Relaxed structures: Pm-3n Nb3Te(111) on Fm-3m Cu(111)

1 cell of Nb3Te(111) on 9 of Cu(111), with [1-10] along [10-1]; the film is strained by +1.9% and +1.9% in the plane and −1.3% along its normal. The learned potential PET-MAD placed the film on the substrate, for up to three pairs of terminations. DFT then relaxed up to 6 Å on each side of the interface, with the rest of the substrate held and the rest of the film rigid, and the same atoms of each slab alone.

The interface (54 Cu, 24 Nb and 8 Te atoms), relaxed in r2SCAN+rVV10:
86
Lattice="7.5718 0 0 -3.7859 6.5574 0 0 0 38.4" pbc="T T F"
Cu 1.262 0.724 7.577
Cu 3.786 0.724 7.577
Cu 6.31 0.724 7.577
Cu 0.001 2.909 7.577
Cu 2.524 2.909 7.577
Cu 5.048 2.909 7.577
Cu -1.261 5.095 7.577
Cu 1.262 5.095 7.577
Cu 3.786 5.095 7.577
Cu 0 1.452 9.604
Cu 2.524 1.452 9.604
Cu 5.048 1.452 9.604
Cu -1.262 3.638 9.604
Cu 1.262 3.638 9.604
Cu 3.786 3.638 9.604
Cu -2.524 5.824 9.604
Cu 0 5.824 9.604
Cu 2.524 5.824 9.604
Cu 0.005 0.002 11.637
Cu 2.529 0.002 11.637
Cu 5.053 0.002 11.637
Cu -1.257 2.188 11.637
Cu 1.267 2.188 11.637
Cu 3.791 2.188 11.637
Cu -2.519 4.374 11.637
Cu 0.005 4.374 11.637
Cu 2.529 4.374 11.637
Cu 1.26 0.718 13.683
Cu 3.788 0.744 13.681
Cu 6.321 0.724 13.677
Cu 0.008 2.923 13.676
Cu 2.525 2.92 13.708
Cu 5.045 2.913 13.677
Cu -1.242 5.098 13.683
Cu 1.274 5.102 13.706
Cu 3.793 5.097 13.709
Cu 2.454 1.436 15.729
Cu 5.09 1.432 15.712
Cu 0.005 1.506 15.71
Cu -1.306 3.621 15.708
Cu -2.456 5.785 15.738
Cu 0.017 5.911 15.726
Cu 1.251 3.642 15.774
Cu 3.793 3.647 15.773
Cu 2.523 5.838 15.769
Cu 0.161 0.083 17.59
Cu 3.772 2.009 17.588
Cu -0.171 4.492 17.587
Cu -1.262 2.193 17.828
Cu 2.515 4.38 17.792
Cu 1.335 2.159 18.085
Cu -2.549 4.45 18.104
Cu 1.188 6.512 18.101
Cu 2.51 0.006 18.956
Nb 3.547 2.898 19.866
Nb 0.712 4.196 19.861
Nb 3.261 6.014 19.865
Te 6.291 2.186 20.531
Nb 1.607 1.656 21.127
Nb -2.269 4.947 21.127
Nb 0.607 6.502 21.131
Te 2.506 4.369 22.078
Nb -0.291 0.531 22.7
Nb 4.367 2.152 22.697
Nb -0.345 3.871 22.7
Te 2.505 0.001 23.41
Nb 1.544 2.716 24.214
Nb 4.415 4.366 24.216
Nb 1.551 6.026 24.212
Te 6.29 2.183 24.945
Nb 0.577 0.005 25.678
Nb 3.473 1.668 25.679
Nb -0.321 4.883 25.676
Te 2.505 4.371 26.448
Nb 5.339 0.557 27.23
Nb 0.608 2.175 27.229
Nb 5.357 3.823 27.228
Te -1.281 6.556 27.736
Nb 3.397 2.617 28.662
Nb 0.541 4.48 28.663
Nb 3.582 6.019 28.667
Te 6.291 2.188 29.57
Nb 4.222 0.095 29.989
Nb 1.567 1.442 29.988
Nb -2.056 5.029 29.992
Te 2.502 4.366 30.882

The strained slab of Pm-3n Nb3Te(111) alone (24 Nb and 8 Te atoms), relaxed in r2SCAN+rVV10:
32
Lattice="7.5718 0 0 -3.7859 6.5574 0 0 0 24" pbc="T T F"
Nb 3.52 3.031 6.499
Nb 0.851 4.142 6.499
Nb 3.154 5.901 6.502
Te 6.288 2.174 6.922
Nb 1.656 1.699 7.797
Nb -2.338 4.954 7.795
Nb 0.623 6.421 7.796
Te 2.506 4.358 8.764
Nb 7.254 0.538 9.247
Nb 4.394 2.154 9.243
Nb -0.346 3.821 9.247
Te -1.283 6.543 10.031
Nb 1.528 2.696 10.825
Nb 4.429 4.342 10.827
Nb 1.552 6.032 10.824
Te 6.289 2.171 11.547
Nb 3.472 1.656 12.281
Nb -0.323 4.871 12.278
Nb -3.211 6.55 12.28
Te 2.504 4.359 13.049
Nb 5.338 0.545 13.832
Nb 0.606 2.163 13.831
Nb 5.356 3.811 13.83
Te -1.282 6.544 14.338
Nb 3.396 2.605 15.264
Nb 0.54 4.468 15.265
Nb 3.581 6.008 15.269
Te 6.29 2.176 16.172
Nb 4.221 0.083 16.591
Nb 1.565 1.43 16.59
Nb -2.057 5.017 16.594
Te 2.5 4.355 17.484

The interface (54 Cu, 24 Nb and 8 Te atoms), relaxed in r2SCAN+rVV10:
86
Lattice="7.5718 0 0 -3.7859 6.5574 0 0 0 35.84" pbc="T T F"
Cu 1.262 0.724 6.511
Cu 3.786 0.724 6.511
Cu 6.31 0.724 6.511
Cu 0.001 2.909 6.511
Cu 2.524 2.909 6.511
Cu 5.048 2.909 6.511
Cu -1.261 5.095 6.511
Cu 1.262 5.095 6.511
Cu 3.786 5.095 6.511
Cu 0 1.452 8.539
Cu 2.524 1.452 8.539
Cu 5.048 1.452 8.539
Cu -1.262 3.638 8.539
Cu 1.262 3.638 8.539
Cu 3.786 3.638 8.539
Cu -2.524 5.824 8.539
Cu 0 5.824 8.539
Cu 2.524 5.824 8.539
Cu 0.005 0.002 10.571
Cu 2.529 0.002 10.571
Cu 5.053 0.002 10.571
Cu -1.257 2.188 10.571
Cu 1.267 2.188 10.571
Cu 3.791 2.188 10.571
Cu -2.519 4.374 10.571
Cu 0.005 4.374 10.571
Cu 2.529 4.374 10.571
Cu 3.779 0.741 12.607
Cu 6.322 0.735 12.6
Cu 5.05 2.932 12.615
Cu -1.261 5.094 12.612
Cu 1.263 5.089 12.601
Cu 3.808 5.095 12.614
Cu 1.261 0.727 12.653
Cu 0.004 2.922 12.653
Cu 2.535 2.914 12.661
Cu 5.044 1.513 14.595
Cu -0.031 5.827 14.597
Cu 2.558 5.796 14.576
Cu 2.494 1.441 14.738
Cu -0.017 1.482 14.711
Cu -1.289 3.634 14.715
Cu 1.278 3.642 14.73
Cu 3.784 3.674 14.736
Cu -2.484 5.809 14.712
Cu 5.099 0.013 16.397
Cu -0.055 4.416 16.65
Cu 3.78 6.499 16.621
Cu 3.798 2.198 16.681
Cu -1.244 2.192 16.892
Cu 1.209 2.189 16.928
Cu 2.488 4.323 16.933
Cu 5.033 4.366 16.925
Cu 2.472 0.043 16.956
Te 0.973 6.484 18.741
Nb 0.34 0.558 19.108
Nb 0.022 3.546 19.126
Nb 2.805 2.328 19.153
Te 4.834 4.337 19.822
Nb 2.832 0.042 20.682
Nb 5.884 1.608 20.65
Nb 1.954 4.751 20.669
Te 1.032 2.139 21.455
Nb 3.895 2.679 22.109
Nb -0.864 4.331 22.112
Nb 3.864 5.952 22.114
Te 1.034 6.509 22.846
Nb 1.984 0.49 23.624
Nb -0.862 2.139 23.621
Nb 1.991 3.783 23.622
Te 4.825 4.32 24.372
Nb 3.86 1.631 25.1
Nb 0.062 4.836 25.099
Nb 2.974 6.498 25.098
Te 1.036 2.137 25.864
Nb 5.767 2.687 26.668
Nb 2.934 4.322 26.664
Nb -1.802 5.959 26.666
Te 1.039 6.508 27.131
Nb -0.048 0.523 28.081
Nb 2.973 2.005 28.079
Nb 0.183 3.886 28.085
Te 4.819 4.322 29.022
Nb 5.522 1.478 29.393
Nb 2.008 5.141 29.398
Nb -0.642 6.349 29.388

The strained slab of Pm-3n Nb3Te(111) alone (24 Nb and 8 Te atoms), relaxed in r2SCAN+rVV10:
32
Lattice="7.5718 0 0 -3.7859 6.5574 0 0 0 24" pbc="T T F"
Te 1.018 6.508 6.504
Nb 0.294 0.594 7.401
Nb 2.721 2.265 7.399
Nb 0.05 3.554 7.403
Te 4.807 4.322 7.825
Nb 2.867 0.042 8.711
Nb 5.866 1.59 8.702
Nb 1.918 4.779 8.706
Te 1.025 2.138 9.637
Nb 3.871 2.676 10.161
Nb -0.868 4.33 10.161
Nb 3.861 5.958 10.162
Te 1.026 6.509 10.92
Nb 1.979 0.467 11.731
Nb -0.893 2.144 11.73
Nb 1.994 3.797 11.728
Te 4.813 4.318 12.458
Nb 3.849 1.63 13.185
Nb 0.051 4.834 13.184
Nb 2.962 6.497 13.183
Te 1.024 2.135 13.95
Nb 2.923 4.32 14.75
Nb 5.756 2.685 14.754
Nb -1.813 5.958 14.752
Te 1.027 6.506 15.217
Nb -0.06 0.522 16.166
Nb 2.961 2.004 16.165
Nb 0.171 3.884 16.171
Te 4.808 4.321 17.108
Nb 5.51 1.477 17.479
Nb 1.997 5.14 17.484
Nb -0.653 6.348 17.474
